Relaxed structures: R-3m Bi(0001) on Fm-3m Co2FeAl(110)

5 cells of Bi(0001) on 4 of Co2FeAl(110), with [10-10] along [1-10]; the film is strained by +1.9% and −0.2% in the plane and −0.9% along its normal. The learned potential PET-MAD placed the film on the substrate, for up to three pairs of terminations. DFT then relaxed up to 6 Å on each side of the interface, with the rest of the substrate held and the rest of the film rigid, and the same atoms of each slab alone.

The interface (Al24Bi30Co48Fe24), relaxed in r2SCAN+rVV10:
126
Lattice="-7.9814 0 0 -3.9907 -11.2874 0 0 0 35.84" pbc="T T F"
Co -7.981 -9.877 6.898
Co -3.991 -9.877 6.898
Fe -9.977 -8.465 6.898
Fe -5.986 -8.465 6.898
Co -7.981 -7.055 6.898
Co -3.991 -7.055 6.898
Al -5.986 -5.644 6.898
Al -1.995 -5.644 6.898
Co -7.981 -4.233 6.898
Co -3.991 -4.233 6.898
Fe -5.986 -2.822 6.898
Fe -1.995 -2.822 6.898
Co -7.981 -1.411 6.898
Co -3.991 -1.411 6.898
Al -5.986 0 6.898
Al -1.995 0 6.898
Co -9.977 -9.877 8.893
Co -5.986 -9.877 8.893
Al -7.981 -8.465 8.893
Al -3.991 -8.465 8.893
Co -9.977 -7.055 8.893
Co -5.986 -7.055 8.893
Fe -7.981 -5.644 8.893
Fe -3.991 -5.644 8.893
Co -5.986 -4.233 8.893
Co -1.995 -4.233 8.893
Al -7.981 -2.822 8.893
Al -3.991 -2.822 8.893
Co -5.986 -1.411 8.893
Co -1.995 -1.411 8.893
Fe -3.991 0 8.893
Fe 0 0 8.893
Co -7.981 -9.877 10.889
Co -3.991 -9.877 10.889
Fe -9.977 -8.465 10.889
Fe -5.986 -8.465 10.889
Co -7.981 -7.055 10.889
Co -3.991 -7.055 10.889
Al -5.986 -5.644 10.889
Al -1.995 -5.644 10.889
Co -7.981 -4.233 10.889
Co -3.991 -4.233 10.889
Fe -5.986 -2.822 10.889
Fe -1.995 -2.822 10.889
Co -7.981 -1.411 10.889
Co -3.991 -1.411 10.889
Al -5.986 0 10.889
Al -1.995 0 10.889
Co -9.972 -9.874 12.886
Co -5.982 -9.877 12.892
Al -7.975 -8.465 12.883
Al -3.987 -8.466 12.885
Co -9.971 -7.055 12.89
Co -5.98 -7.053 12.886
Fe -7.976 -5.642 12.883
Fe -3.986 -5.644 12.883
Co -5.982 -4.232 12.89
Co -1.991 -4.232 12.887
Al -7.978 -2.822 12.886
Al -3.985 -2.821 12.883
Co -5.98 -1.413 12.887
Co -1.989 -1.41 12.893
Fe -7.979 0 12.883
Fe -3.983 0 12.884
Co -7.967 -9.875 14.898
Co -3.986 -9.879 14.901
Fe -9.968 -8.472 14.88
Fe -5.977 -8.453 14.885
Co -7.975 -7.051 14.899
Co -3.98 -7.051 14.903
Al -5.975 -5.652 14.873
Al -9.967 -5.634 14.872
Co -7.969 -4.236 14.904
Co -3.982 -4.235 14.9
Fe -5.977 -2.813 14.881
Fe -1.986 -2.833 14.887
Co -7.978 -1.407 14.901
Co -3.977 -1.411 14.899
Al -5.976 0 14.86
Al -1.986 0.001 14.888
Fe -7.947 -11.285 16.843
Co -9.963 -9.902 16.845
Co -9.965 -7.043 16.843
Fe -7.963 -5.649 16.846
Fe -3.972 -5.637 16.846
Co -5.975 -4.244 16.845
Co -5.973 -1.382 16.847
Fe -4.001 -11.286 16.856
Co -5.978 -9.84 16.861
Al -8.009 -8.464 16.897
Al -3.938 -8.473 16.9
Co -5.976 -7.065 16.886
Co -1.986 -4.22 16.887
Al -7.93 -2.814 16.899
Al -4.02 -2.821 16.899
Co -1.988 -1.446 16.865
Bi -10.007 -11.283 19.161
Bi -6.04 -9.146 19.36
Bi -9.996 -6.745 19.36
Bi -6.006 -4.541 19.361
Bi -2.054 -2.129 19.369
Bi -4.707 -6.83 20.908
Bi -8.704 -4.451 20.909
Bi -4.562 -11.28 21.041
Bi -8.684 -9.062 20.98
Bi -4.699 -2.228 20.987
Bi -7.321 -11.283 23.233
Bi -7.357 -6.774 23.234
Bi -3.368 -4.492 23.229
Bi -3.347 -9.024 23.265
Bi -7.344 -2.25 23.264
Bi -9.99 -11.281 24.862
Bi -5.999 -9.023 24.862
Bi -9.99 -6.766 24.862
Bi -5.999 -4.508 24.862
Bi -2.009 -2.251 24.862
Bi -4.629 -11.265 27.393
Bi -8.62 -9.008 27.393
Bi -4.629 -6.75 27.393
Bi -8.62 -4.492 27.393
Bi -4.629 -2.235 27.393
Bi -7.272 -11.268 28.973
Bi -3.281 -9.01 28.973
Bi -7.272 -6.753 28.973
Bi -3.281 -4.495 28.973
Bi -7.272 -2.238 28.973

The strained slab of R-3m Bi(0001) alone (Bi30), relaxed in r2SCAN+rVV10:
30
Lattice="-7.9814 0 0 -3.9907 -11.2874 0 0 0 23.04" pbc="T T F"
Bi -5.488 -9.042 6.647
Bi -9.48 -6.784 6.648
Bi -5.489 -4.527 6.647
Bi -1.498 -2.27 6.648
Bi -5.489 -0.012 6.648
Bi -8.144 -9.041 8.252
Bi -4.154 -6.783 8.252
Bi -8.144 -4.526 8.252
Bi -4.154 -2.268 8.253
Bi -0.163 -0.011 8.253
Bi -10.78 -9.036 10.707
Bi -6.79 -6.778 10.707
Bi -2.799 -4.521 10.707
Bi -6.79 -2.263 10.707
Bi -2.799 -0.006 10.707
Bi -5.451 -9.036 12.295
Bi -9.442 -6.779 12.295
Bi -5.451 -4.521 12.295
Bi -1.461 -2.264 12.295
Bi -5.451 -0.006 12.295
Bi -4.081 -11.278 14.825
Bi -8.072 -9.021 14.825
Bi -4.081 -6.763 14.825
Bi -8.072 -4.506 14.825
Bi -4.081 -2.248 14.825
Bi -6.724 -11.281 16.406
Bi -10.714 -9.023 16.406
Bi -6.724 -6.766 16.406
Bi -2.733 -4.508 16.406
Bi -6.724 -2.251 16.406
